Relaxed structures from a DFT study of interstitial H in amorphous InGaZnO4 (cooled at 270 K/ps)

They can include metastable forms and reference structures, such as a clean host or a free molecule. Learned potentials proposed many of the starting structures, and made any amorphous part.

A periodic cell (24 Ga, 24 In, 96 O and 24 Zn atoms), relaxed in r2SCAN:
168
Lattice="12.9061 0 0 0 12.9061 0 0 0 12.9061" pbc="T T T"
O 6.868 5.551 0.043
O 4.179 4.165 0.12
Zn 2.895 2.797 0.256
Zn 5.65 3.005 0.423
O 2.618 7.083 0.368
Zn 6.324 7.397 0.43
O 4.399 1.427 0.67
Ga 10.692 10.479 0.754
O 6.122 11.989 0.777
O 10.066 4.31 0.89
O 11.334 12.174 0.86
O 7.46 2.832 1.123
O 12.164 6.156 1.105
Zn 10.468 2.403 1.318
In 1.269 5.902 1.324
O 8.945 10.446 1.345
In 8.039 4.828 1.546
O 11.626 9.102 1.496
Zn 0.817 2.168 1.667
In 3.253 8.541 1.716
O 1.598 10.136 1.673
O 1.794 3.954 1.862
O 5.078 7.493 1.905
O 9.595 0.926 2.239
Zn 7.789 1.406 2.423
Zn 10.982 5.357 2.402
O 8.256 7.389 2.415
O 2.281 1.147 2.477
Ga 4.264 1.134 2.538
Ga 8.331 9.207 2.543
In 1.88 12.042 2.521
Ga 11.185 0.035 2.62
O 12.057 1.842 2.562
Zn 6.116 11.801 2.736
O 1.572 7.549 2.907
In 0.124 9.108 3.02
O 6.661 9.939 2.971
O 4.081 12.079 2.999
O 4.358 2.933 3.12
O 12.64 11.713 3.11
O 6.088 0.828 3.209
O 6.585 5.11 3.205
Ga 5.128 6.283 3.268
Ga 2.872 3.987 3.42
O 9.236 4.985 3.38
O 12.242 4.851 3.791
O 3.76 9.081 3.848
O 3.523 5.684 3.872
O 11.688 7.662 3.944
Zn 5.985 3.415 4.019
Ga 7.872 6.464 4.017
O 9.489 9.775 3.958
O 7.816 2.493 4.125
Ga 5.609 9.003 4.151
O 6.157 7.297 4.511
In 12.574 3.005 4.647
O 1.805 3.134 4.607
O 1.949 12.286 4.646
O 10.574 12.481 4.614
Ga 9.042 3.687 4.763
O 7.571 12.178 4.782
Ga 12.367 6.257 4.94
Ga 10.316 8.41 4.893
Zn 1.981 1.296 5.041
In 2.466 7.749 4.962
Ga 9.18 11.293 5.004
O 0.834 9.358 5.068
In 3.879 11.523 5.082
In 12.743 12.153 5.144
Ga 6.864 1.104 5.21
O 9.023 7.195 5.236
O 10.563 2.939 5.517
O 12.879 1.22 5.664
O 5.516 10.108 5.652
O 5.748 2.667 5.828
O 1.093 6.366 5.785
Zn 10.133 1.062 5.895
O 8.18 4.795 5.959
O 5.411 12.891 5.995
O 11.275 6.238 6.432
O 11.044 9.284 6.372
Ga 6.725 11.379 6.382
O 8.196 1.356 6.566
O 8.484 10.603 6.608
Ga 9.43 5.979 6.736
Ga 12.869 9.648 6.667
Zn 4.444 1.559 6.821
O 0.243 3.718 6.798
O 2.571 1.062 6.927
O 3.086 10.887 6.866
Zn 6.533 4.02 7.017
O 3.256 7.932 6.996
O 0.035 11.464 7.089
Ga 1.247 5.197 7.223
O 5.784 5.739 7.289
Zn 11.339 3.527 7.534
O 10.203 12.826 7.512
In 4.531 9.642 7.72
O 2.942 4.825 7.776
O 8.856 7.354 7.837
Zn 2.094 12.089 7.84
In 1.067 2.046 8.002
Zn 7.034 6.921 8.023
In 9.587 9.383 7.953
Zn 11.886 7.09 8.071
O 6.03 11.057 8.087
Ga 8.735 0.762 8.231
O 9.964 4.703 8.163
O 0.336 8.819 8.265
In 4.2 6.467 8.366
O 11.983 1.975 8.572
O 4.534 2.398 8.557
Zn 2.17 8.582 8.643
O 0.281 5.832 8.67
O 5.617 8.138 8.726
In 11.865 12.662 8.724
O 7.087 3.645 8.917
O 1.104 0.067 9.2
O 7.3 0.26 9.248
Ga 3.467 3.719 9.198
Ga 8.883 3.729 9.251
O 10.899 8.114 9.316
O 10.915 10.814 9.348
O 9.415 1.994 9.432
O 3.324 9.861 9.501
O 1.859 3.014 9.718
Ga 6.106 11.804 9.735
In 6.058 1.865 9.783
O 8.471 9.46 9.754
O 2.783 7.132 9.931
O 7.538 6.596 10.033
O 4.56 4.924 10.146
Zn 9.411 7.107 10.064
In 12.36 9.481 10.23
Zn 11.12 2.157 10.472
In 0.933 6.322 10.524
O 4.972 0.144 10.572
In 6.685 8.508 10.577
Ga 9.627 10.506 10.69
O 11.81 0.312 10.864
In 6.684 4.931 10.923
Zn 3.817 8.842 11.037
O 6.07 10.549 11.042
O 11.8 3.891 11.097
O 8.867 4.212 11.064
Zn 0.747 3.414 11.303
In 0.938 0.099 11.359
O 0.653 10.813 11.39
O 6.503 2.829 11.523
O 0.169 7.958 11.462
O 5.085 7.452 11.644
O 10.267 6.518 11.725
O 8.898 11.837 11.668
O 10.753 9.667 11.94
Ga 10.436 4.721 11.985
O 1.611 5.037 11.957
In 3.707 5.865 11.95
Zn 8.297 2.517 12.171
Zn 10.385 0.053 12.251
O 10.062 1.922 12.357
O 7.498 8.685 12.541
In 4.505 12.471 12.509
O 1.201 1.96 12.559
Ga 1.873 10.475 12.697
In 11.496 7.722 12.822
O 3.526 9.723 12.763
In 7.414 10.732 12.756
O 2.404 12.289 12.784

A periodic cell (24 Ga, 1 H, 24 In, 96 O and 24 Zn atoms, charge -1), relaxed in r2SCAN:
169
Lattice="12.9061 0 0 0 12.9061 0 0 0 12.9061" pbc="T T T"
O 4.238 4.275 0.011
Zn 2.812 3.063 0.195
Zn 5.567 2.935 0.334
O 2.509 7.131 0.255
Zn 6.387 7.412 0.373
O 2.028 12.268 0.427
O 4.222 1.486 0.688
Ga 10.586 10.39 0.735
O 5.874 11.956 0.684
O 10.063 4.202 0.843
O 11.303 12.046 0.832
O 12.105 6.055 0.992
O 7.386 2.783 1.067
Zn 10.506 2.294 1.266
In 1.218 5.918 1.29
O 8.836 10.505 1.302
In 8.004 4.748 1.477
O 11.532 9.012 1.46
Zn 0.854 2.095 1.64
O 5.023 7.397 1.73
In 3.223 8.5 1.653
O 1.562 9.953 1.747
O 1.812 3.984 1.83
O 9.546 0.823 2.135
O 8.219 7.49 2.307
Zn 7.774 1.361 2.383
O 12.053 1.67 2.362
Zn 10.98 5.272 2.354
Ga 8.238 9.294 2.52
Ga 4.191 1.199 2.568
In 1.84 11.999 2.557
Ga 11.167 12.855 2.566
O 2.226 1.216 2.745
Zn 5.942 11.839 2.659
O 1.461 7.414 2.886
O 6.552 9.998 2.898
In 0.067 9.073 3.009
O 4.316 3.007 3.133
O 12.588 11.588 3.129
O 4.017 12.164 3.147
O 6.044 0.862 3.151
O 6.572 5.177 3.159
Ga 5.114 6.365 3.223
O 9.183 5.027 3.282
Ga 2.83 4.068 3.432
O 3.739 8.884 3.743
O 12.223 4.883 3.78
O 3.538 5.746 3.9
Ga 7.861 6.55 3.865
O 11.614 7.67 3.911
O 7.774 2.538 4.025
Zn 5.972 3.47 3.961
O 9.397 9.78 3.953
Ga 5.529 9.101 4.132
O 6.174 7.4 4.416
Ga 9.044 3.697 4.645
O 10.559 12.481 4.559
O 1.753 3.331 4.674
O 1.832 12.195 4.653
O 7.553 12.213 4.748
Zn 1.935 1.368 4.801
In 12.574 3.155 4.9
Ga 12.37 6.308 4.898
In 2.46 7.646 4.9
Ga 10.24 8.405 4.863
Ga 9.158 11.335 4.977
O 10.548 2.817 5.103
O 0.831 9.198 5.064
Ga 6.9 1.147 5.169
O 9.008 7.109 5.171
In 12.693 12.171 5.165
In 3.773 11.879 5.331
O 5.425 10.216 5.598
O 0.019 1.243 5.715
Zn 10.192 1.108 5.834
O 5.826 2.741 5.779
O 1.076 6.331 5.811
O 5.485 0.082 6.061
O 8.385 4.63 6.09
O 11.019 9.197 6.35
O 11.316 6.228 6.426
Ga 6.709 11.425 6.357
O 8.252 1.384 6.497
O 2.71 1.186 6.598
Ga 12.862 9.599 6.623
O 8.478 10.646 6.585
Ga 9.505 5.956 6.72
Zn 4.483 1.77 6.759
O 0.214 3.695 6.938
Zn 6.656 4.015 6.997
O 3.274 7.887 6.962
O 3.068 10.918 6.985
O 12.774 11.37 7.051
Ga 1.296 5.135 7.202
O 5.823 5.713 7.178
O 10.307 12.874 7.442
In 4.553 9.574 7.584
O 2.989 4.786 7.733
In 1.143 1.817 7.834
O 8.859 7.36 7.756
Zn 7.046 6.913 7.913
In 9.59 9.397 7.928
Zn 11.959 7.142 8.018
O 5.998 11.018 8.041
Ga 8.808 0.753 8.137
O 0.36 8.776 8.25
In 4.249 6.409 8.313
Zn 11.818 3.934 8.474
O 10.068 4.915 8.462
O 4.569 2.356 8.589
Zn 2.201 8.463 8.632
Zn 2.337 11.509 8.607
O 12.153 1.968 8.738
O 0.189 5.679 8.687
O 5.614 8.103 8.659
In 11.914 12.612 8.714
O 7.146 3.589 8.881
O 7.393 0.166 9.121
O 1.136 12.844 9.13
Ga 3.485 3.681 9.185
Ga 8.936 3.697 9.239
O 10.88 8.099 9.265
O 9.476 1.971 9.358
O 3.242 9.921 9.439
O 10.879 10.804 9.35
O 1.872 2.936 9.586
O 8.364 9.603 9.626
In 6.149 1.768 9.722
Ga 6.219 11.709 9.701
Zn 9.536 6.759 9.808
O 2.736 7.01 9.83
O 7.57 6.497 9.928
O 4.592 4.939 10.079
In 12.319 9.469 10.234
Zn 11.116 1.992 10.514
In 0.899 6.294 10.529
In 6.796 8.398 10.497
O 5.248 0.079 10.639
Ga 9.557 10.486 10.668
O 11.859 0.185 10.905
O 11.784 3.859 10.908
In 6.69 4.86 10.879
O 5.948 10.367 10.929
O 8.856 4.111 11.072
Zn 4.09 9.265 11.076
H 2.876 12.81 11.099
Zn 0.76 3.342 11.152
In 1.012 0.096 11.4
O 0.088 7.911 11.434
O 0.71 10.762 11.353
O 6.482 2.782 11.472
O 10.278 6.409 11.602
O 5.069 7.589 11.578
O 8.8 11.811 11.644
In 3.712 5.996 11.844
Ga 10.444 4.63 11.947
O 1.637 4.959 11.884
O 10.678 9.621 11.9
Zn 8.272 2.449 12.164
O 10.047 1.834 12.292
Zn 10.363 12.857 12.256
O 1.204 2.023 12.545
O 7.543 8.714 12.47
In 4.215 12.556 12.466
In 7.251 10.748 12.712
In 11.392 7.657 12.769
O 3.484 9.925 12.785
Ga 1.73 10.473 12.831
O 6.949 5.585 12.86

A periodic cell (24 Ga, 1 H, 24 In, 96 O and 24 Zn atoms, charge -1), relaxed in HSE06:
169
Lattice="12.9061 0 0 0 12.9061 0 0 0 12.9061" pbc="T T T"
O 4.26 4.277 0.045
Zn 2.81 3.091 0.186
Zn 5.583 2.933 0.327
O 2.489 7.038 0.32
Zn 6.378 7.394 0.362
O 2.082 12.245 0.421
O 5.827 11.909 0.642
O 4.234 1.495 0.686
Ga 10.566 10.355 0.731
O 10.066 4.193 0.838
O 11.274 12.009 0.835
O 12.121 6.047 1.011
O 7.401 2.783 1.065
Zn 10.501 2.271 1.248
O 8.816 10.472 1.287
In 1.198 5.923 1.429
In 8.006 4.737 1.477
O 11.548 9.002 1.452
Zn 0.864 2.069 1.612
In 3.21 8.473 1.645
O 5.019 7.4 1.728
O 1.81 3.979 1.828
O 1.562 9.959 1.766
O 9.548 0.811 2.148
O 12.059 1.637 2.301
O 8.213 7.5 2.32
Zn 7.779 1.36 2.391
Zn 10.974 5.253 2.359
Ga 8.22 9.299 2.535
Ga 11.171 12.847 2.55
Ga 4.199 1.19 2.562
Zn 5.903 11.821 2.614
In 1.856 11.995 2.558
O 2.234 1.202 2.727
O 1.433 7.436 2.933
O 6.542 10.002 2.919
In 0.058 9.106 3.021
O 6.046 0.835 3.118
O 12.597 11.597 3.131
O 4.313 2.98 3.16
O 6.566 5.176 3.158
Ga 5.105 6.363 3.213
O 4.007 12.16 3.16
O 9.169 5.009 3.273
Ga 2.836 4.048 3.428
O 3.735 8.856 3.735
O 12.225 4.906 3.797
O 3.526 5.734 3.861
Ga 7.849 6.549 3.86
O 11.616 7.706 3.93
O 7.767 2.527 4.037
Zn 5.969 3.467 3.97
O 9.38 9.786 3.963
Ga 5.516 9.094 4.137
O 6.164 7.395 4.407
O 1.731 3.332 4.65
Ga 9.037 3.691 4.65
O 1.836 12.208 4.649
O 10.567 12.47 4.571
Zn 1.92 1.378 4.793
O 7.572 12.233 4.794
In 12.569 3.191 4.939
Ga 12.372 6.34 4.904
In 2.444 7.684 4.92
Ga 10.221 8.409 4.866
Ga 9.166 11.335 5
O 10.55 2.818 5.083
O 0.814 9.218 5.077
Ga 6.912 1.155 5.199
O 9.01 7.094 5.157
In 12.702 12.194 5.154
In 3.772 11.894 5.33
O 5.423 10.212 5.599
O 0.009 1.261 5.697
Zn 10.199 1.108 5.836
O 5.834 2.744 5.79
O 1.079 6.35 5.818
O 5.477 0.087 6.049
O 8.396 4.629 6.094
Ga 6.709 11.42 6.349
O 11.318 6.241 6.426
O 10.996 9.195 6.357
O 8.264 1.406 6.513
O 2.7 1.212 6.593
Ga 12.827 9.617 6.625
O 8.476 10.63 6.592
Ga 9.512 5.956 6.72
Zn 4.483 1.768 6.768
O 0.226 3.712 6.951
Zn 6.654 4.031 7.007
O 3.287 7.914 6.952
O 3.09 10.943 6.982
O 12.744 11.387 7.027
Ga 1.295 5.159 7.215
O 5.814 5.724 7.207
O 10.301 12.887 7.465
In 4.561 9.597 7.586
O 8.856 7.356 7.742
In 1.144 1.815 7.834
O 2.984 4.826 7.755
Zn 7.042 6.927 7.928
In 9.577 9.38 7.931
Zn 11.955 7.143 8.032
O 6 11.042 8.034
Ga 8.808 0.771 8.149
O 0.345 8.802 8.248
In 4.249 6.436 8.328
Zn 11.831 3.937 8.494
O 10.079 4.916 8.461
O 4.594 2.39 8.582
Zn 2.194 8.495 8.588
Zn 2.358 11.528 8.608
O 12.164 1.963 8.731
O 0.203 5.699 8.702
O 5.611 8.124 8.659
In 11.911 12.61 8.714
O 7.158 3.608 8.892
O 7.389 0.191 9.133
O 1.124 12.836 9.126
Ga 3.492 3.7 9.179
Ga 8.944 3.713 9.243
O 10.871 8.105 9.269
O 9.48 1.991 9.356
O 3.248 9.935 9.422
O 10.89 10.8 9.364
O 1.897 2.909 9.548
O 8.373 9.576 9.63
In 6.154 1.791 9.718
Ga 6.207 11.732 9.695
Zn 9.535 6.774 9.839
O 2.753 7.072 9.808
O 7.57 6.514 9.943
O 4.591 4.948 10.091
In 12.315 9.467 10.239
Zn 11.112 1.983 10.514
In 0.956 6.317 10.522
In 6.778 8.408 10.495
O 5.237 0.107 10.62
Ga 9.564 10.456 10.667
O 11.869 0.183 10.901
O 11.793 3.837 10.919
In 6.693 4.873 10.875
O 5.944 10.38 10.907
Zn 0.782 3.323 11.111
O 8.867 4.126 11.073
Zn 4.06 9.22 11.056
H 2.871 12.774 11.074
In 1.012 0.073 11.389
O 0.097 7.904 11.414
O 0.697 10.757 11.377
O 6.488 2.799 11.46
O 10.313 6.403 11.619
O 5.062 7.553 11.567
O 8.804 11.775 11.644
O 1.725 4.92 11.762
Ga 10.458 4.624 11.948
In 3.718 5.968 11.881
O 10.678 9.591 11.9
Zn 8.278 2.469 12.157
Zn 10.366 12.837 12.249
O 10.035 1.81 12.284
In 4.214 12.617 12.442
O 1.23 2.007 12.516
O 7.505 8.717 12.454
In 7.241 10.74 12.69
In 11.437 7.641 12.773
O 3.424 9.789 12.779
Ga 1.733 10.461 12.842
O 6.968 5.572 12.86

A periodic cell (24 Ga, 24 In, 96 O and 24 Zn atoms), relaxed in r2SCAN:
168
Lattice="12.9061 0 0 0 12.9061 0 0 0 12.9061" pbc="T T T"
O 4.181 4.266 0.037
Zn 2.807 2.994 0.211
O 2.518 7.139 0.251
Zn 5.576 3.022 0.381
Zn 6.359 7.395 0.378
O 4.278 1.502 0.698
Ga 10.641 10.403 0.733
O 10.057 4.22 0.85
O 6.051 12.005 0.762
O 11.339 12.072 0.844
O 12.105 6.068 1.024
O 7.387 2.809 1.091
Zn 10.473 2.312 1.288
In 1.22 5.922 1.256
O 8.895 10.468 1.321
In 8.011 4.781 1.491
O 11.582 9.026 1.455
Zn 0.803 2.153 1.679
In 3.223 8.502 1.668
O 1.579 10.111 1.674
O 1.785 3.978 1.827
O 5.02 7.392 1.757
O 9.527 0.802 2.117
O 8.222 7.449 2.318
Zn 7.768 1.379 2.393
O 12.017 1.695 2.401
Zn 10.978 5.271 2.37
Ga 8.268 9.256 2.526
O 2.207 1.153 2.631
Ga 4.198 1.191 2.572
In 1.872 11.995 2.582
Ga 11.155 12.869 2.59
O 1.492 7.506 2.843
Zn 6.038 11.847 2.757
O 6.581 9.97 2.902
In 0.085 9.131 3.005
O 4.038 12.149 3.119
O 6.033 0.889 3.187
O 4.281 2.99 3.157
O 6.561 5.159 3.178
Ga 5.104 6.344 3.238
O 12.606 11.604 3.15
O 9.182 5.013 3.305
Ga 2.805 4.069 3.432
O 12.203 4.87 3.809
O 3.736 8.928 3.756
O 3.504 5.749 3.889
Ga 7.855 6.535 3.895
O 11.651 7.696 3.927
Zn 5.957 3.453 3.968
O 9.41 9.766 3.961
O 7.773 2.523 4.058
Ga 5.54 9.086 4.129
O 6.163 7.382 4.434
O 1.715 3.27 4.627
O 10.547 12.48 4.573
Ga 9.033 3.695 4.671
O 1.855 12.243 4.672
O 7.518 12.185 4.7
Zn 1.918 1.356 4.853
In 12.533 3.139 4.931
Ga 12.357 6.307 4.909
In 2.451 7.685 4.908
Ga 10.262 8.405 4.879
Ga 9.137 11.326 4.96
O 0.842 9.262 5.072
Ga 6.868 1.14 5.17
O 10.513 2.796 5.175
O 9.024 7.11 5.175
In 12.691 12.179 5.186
In 3.785 11.831 5.323
O 5.424 10.207 5.602
O 0.002 1.238 5.747
O 5.804 2.739 5.792
O 1.077 6.343 5.799
Zn 10.138 1.083 5.892
O 5.461 0.068 6.055
O 8.358 4.641 6.103
O 11.309 6.236 6.437
O 11.028 9.226 6.363
Ga 6.703 11.426 6.358
O 8.181 1.291 6.539
Ga 12.868 9.626 6.644
O 8.462 10.658 6.58
O 2.681 1.194 6.661
Ga 9.495 5.959 6.732
Zn 4.46 1.766 6.76
O 0.209 3.703 6.956
Zn 6.623 4.024 7.009
O 3.265 7.906 6.975
O 3.063 10.923 7.005
O 12.808 11.407 7.092
Ga 1.278 5.159 7.209
O 5.807 5.728 7.195
O 10.25 12.853 7.497
In 4.555 9.578 7.594
O 2.969 4.81 7.745
O 8.851 7.373 7.757
In 1.143 1.845 7.885
Zn 7.04 6.921 7.925
In 9.58 9.405 7.932
Zn 11.951 7.155 8.021
O 5.989 11.038 8.052
Ga 8.737 0.715 8.199
In 4.239 6.427 8.327
O 0.362 8.785 8.258
Zn 11.806 3.938 8.495
O 10.049 4.909 8.467
O 4.527 2.376 8.585
Zn 2.362 11.546 8.622
O 0.177 5.691 8.695
O 5.614 8.121 8.682
Zn 2.203 8.495 8.651
In 11.899 12.615 8.721
O 12.148 1.94 8.751
O 7.107 3.593 8.899
Ga 3.457 3.708 9.195
Ga 8.901 3.698 9.235
O 7.323 0.188 9.258
O 10.873 8.097 9.272
O 10.885 10.794 9.343
O 1.193 12.857 9.28
O 9.443 1.973 9.352
O 3.257 9.941 9.474
O 1.853 2.964 9.626
O 8.367 9.615 9.639
Ga 6.122 11.72 9.723
In 6.059 1.787 9.756
Zn 9.535 6.758 9.815
O 2.74 7.034 9.847
O 7.573 6.502 9.933
O 4.575 4.942 10.097
In 12.308 9.457 10.237
Zn 11.06 1.99 10.516
In 0.899 6.309 10.527
In 6.816 8.409 10.507
O 4.971 0.058 10.574
Ga 9.572 10.501 10.668
O 11.756 0.166 10.898
O 11.754 3.845 10.896
In 6.679 4.867 10.876
O 5.954 10.409 10.989
O 8.829 4.112 11.075
Zn 4.118 9.21 11.07
Zn 0.729 3.361 11.184
In 0.867 0.097 11.427
O 0.096 7.918 11.447
O 0.685 10.765 11.358
O 6.446 2.768 11.498
O 10.282 6.408 11.61
O 5.096 7.554 11.57
O 8.807 11.807 11.662
Ga 10.422 4.626 11.944
O 1.592 4.978 11.911
In 3.704 5.987 11.855
O 10.687 9.625 11.904
Zn 8.244 2.459 12.176
O 10.024 1.856 12.31
Zn 10.302 12.878 12.32
O 1.164 1.993 12.544
O 7.544 8.682 12.487
In 4.421 12.56 12.546
Ga 1.85 10.471 12.72
In 11.397 7.654 12.778
O 3.555 9.83 12.813
In 7.32 10.711 12.751
O 6.901 5.554 12.875
O 2.324 12.307 12.857

A periodic cell (24 Ga, 1 H, 24 In, 96 O and 24 Zn atoms, charge +1), relaxed in r2SCAN:
169
Lattice="12.9061 0 0 0 12.9061 0 0 0 12.9061" pbc="T T T"
O 2.112 12.324 0.012
Zn 2.662 3.199 0.092
O 4.229 4.242 0.093
O 2.579 7.12 0.226
Zn 5.529 2.863 0.308
O 4.119 1.574 0.579
O 6.228 12.157 0.644
Ga 10.651 10.378 0.723
O 9.995 4.199 0.809
Zn 6.95 7.45 0.75
O 11.329 12.053 0.851
O 7.333 2.69 1.044
O 12.07 6.076 1.043
In 1.192 5.919 1.216
Zn 10.421 2.282 1.262
O 8.895 10.463 1.285
In 7.934 4.624 1.447
O 11.56 8.993 1.455
Zn 0.772 2.177 1.636
O 5.052 7.304 1.569
O 1.507 10.054 1.627
In 3.165 8.556 1.661
O 1.762 4.007 1.857
O 9.487 0.782 2.136
O 3.96 12.206 2.204
O 11.982 1.702 2.339
O 8.183 7.588 2.317
Ga 4.11 1.253 2.441
Zn 7.688 1.262 2.388
Zn 10.951 5.247 2.353
In 1.862 12.036 2.456
Ga 8.264 9.418 2.619
Zn 5.899 11.859 2.583
Ga 11.142 12.886 2.59
O 2.143 1.24 2.703
O 1.486 7.493 2.815
O 6.537 10.054 2.921
In 0.069 9.106 2.993
O 4.266 3.017 3.122
O 6.545 5.209 3.122
O 12.67 11.682 3.119
O 5.914 0.821 3.231
O 9.133 5.009 3.233
Ga 5.101 6.43 3.223
Ga 2.8 4.104 3.432
O 3.799 8.803 3.676
O 12.142 4.873 3.84
Zn 5.939 3.482 3.914
O 3.521 5.791 3.857
Ga 7.877 6.527 3.858
O 11.651 7.7 3.942
O 7.732 2.523 3.992
O 9.414 9.824 4.017
Ga 5.53 9.174 4.188
O 6.2 7.457 4.351
Ga 9.05 3.653 4.596
O 2.042 12.214 4.575
O 10.601 12.483 4.595
Zn 1.949 1.435 4.742
O 1.75 3.381 4.715
O 7.57 12.25 4.827
Ga 12.362 6.314 4.924
In 2.44 7.661 4.87
Ga 10.263 8.418 4.884
In 12.553 3.181 4.99
O 0.85 9.269 5.045
O 10.533 2.739 5.078
O 9.055 7.085 5.134
Ga 9.186 11.369 5.086
In 12.8 12.214 5.132
Ga 6.848 1.161 5.181
O 5.354 10.266 5.646
O 0.125 1.265 5.729
O 5.805 2.794 5.742
O 1.09 6.328 5.802
Zn 10.1 1.092 5.896
In 3.609 12.12 5.876
O 8.452 4.609 6.046
O 5.468 0.127 6.155
O 11.025 9.261 6.344
Ga 6.681 11.441 6.384
O 11.366 6.24 6.485
O 2.745 1.159 6.591
O 8.156 1.434 6.559
Ga 12.861 9.649 6.615
O 8.421 10.607 6.622
Ga 9.562 5.918 6.722
Zn 4.45 1.988 6.757
O 3.311 7.865 6.901
O 0.193 3.72 7.032
Zn 6.762 3.991 6.955
O 5.945 5.718 6.996
O 12.79 11.441 7.031
Ga 1.299 5.164 7.242
O 2.887 10.8 7.196
O 10.153 12.826 7.475
In 4.566 9.551 7.589
O 3.011 4.752 7.683
O 8.919 7.337 7.732
Zn 7.106 6.926 7.837
In 1.158 1.814 7.886
In 9.608 9.37 7.929
In 4.358 6.324 8.123
Zn 12.045 7.089 8.105
O 5.902 11.076 8.07
Ga 8.659 0.732 8.192
O 0.384 8.799 8.216
O 10.05 4.871 8.458
Zn 2.23 8.525 8.491
O 4.377 2.306 8.637
Zn 11.819 3.923 8.574
O 5.66 8.073 8.564
O 12.133 1.869 8.712
In 11.854 12.587 8.671
O 0.377 5.757 8.814
O 7.086 3.539 8.854
Zn 2.33 11.437 8.928
Ga 8.883 3.669 9.215
Ga 3.433 3.75 9.245
O 7.243 0.198 9.255
O 10.913 8.056 9.281
O 10.911 10.741 9.296
O 1.204 12.886 9.278
O 9.404 1.942 9.363
O 3.277 9.867 9.535
O 1.791 3.032 9.612
O 8.403 9.511 9.646
O 2.878 7.069 9.694
In 5.927 1.732 9.779
Zn 9.526 6.764 9.803
Ga 6.039 11.742 9.752
O 7.559 6.478 9.888
O 4.625 4.969 9.978
In 12.35 9.398 10.204
H 3.649 7.303 10.333
Zn 11.014 1.919 10.489
In 6.772 8.36 10.462
Ga 9.612 10.439 10.633
In 1.207 6.293 10.698
O 4.887 12.897 10.694
O 11.633 3.81 10.789
In 6.633 4.827 10.756
O 11.722 0.11 10.866
O 5.992 10.371 10.957
Zn 0.587 3.35 11.14
O 8.758 4.097 11.056
Zn 4.183 9.448 11.166
O 0.762 10.734 11.211
O 4.867 7.614 11.252
In 0.817 0.142 11.412
O 0.167 7.874 11.447
O 6.417 2.768 11.454
O 10.214 6.407 11.626
O 8.853 11.775 11.582
Ga 10.355 4.617 11.902
O 10.739 9.603 11.888
Zn 8.209 2.383 12.097
O 1.407 4.851 12.095
O 9.987 1.816 12.29
Zn 10.302 12.842 12.316
O 7.531 8.699 12.408
O 1.08 2.023 12.515
In 4.434 6.199 12.68
In 11.42 7.63 12.738
Ga 1.765 10.482 12.702
In 7.367 10.743 12.677
In 4.309 12.475 12.773
O 6.789 5.615 12.87
O 3.556 9.998 12.878
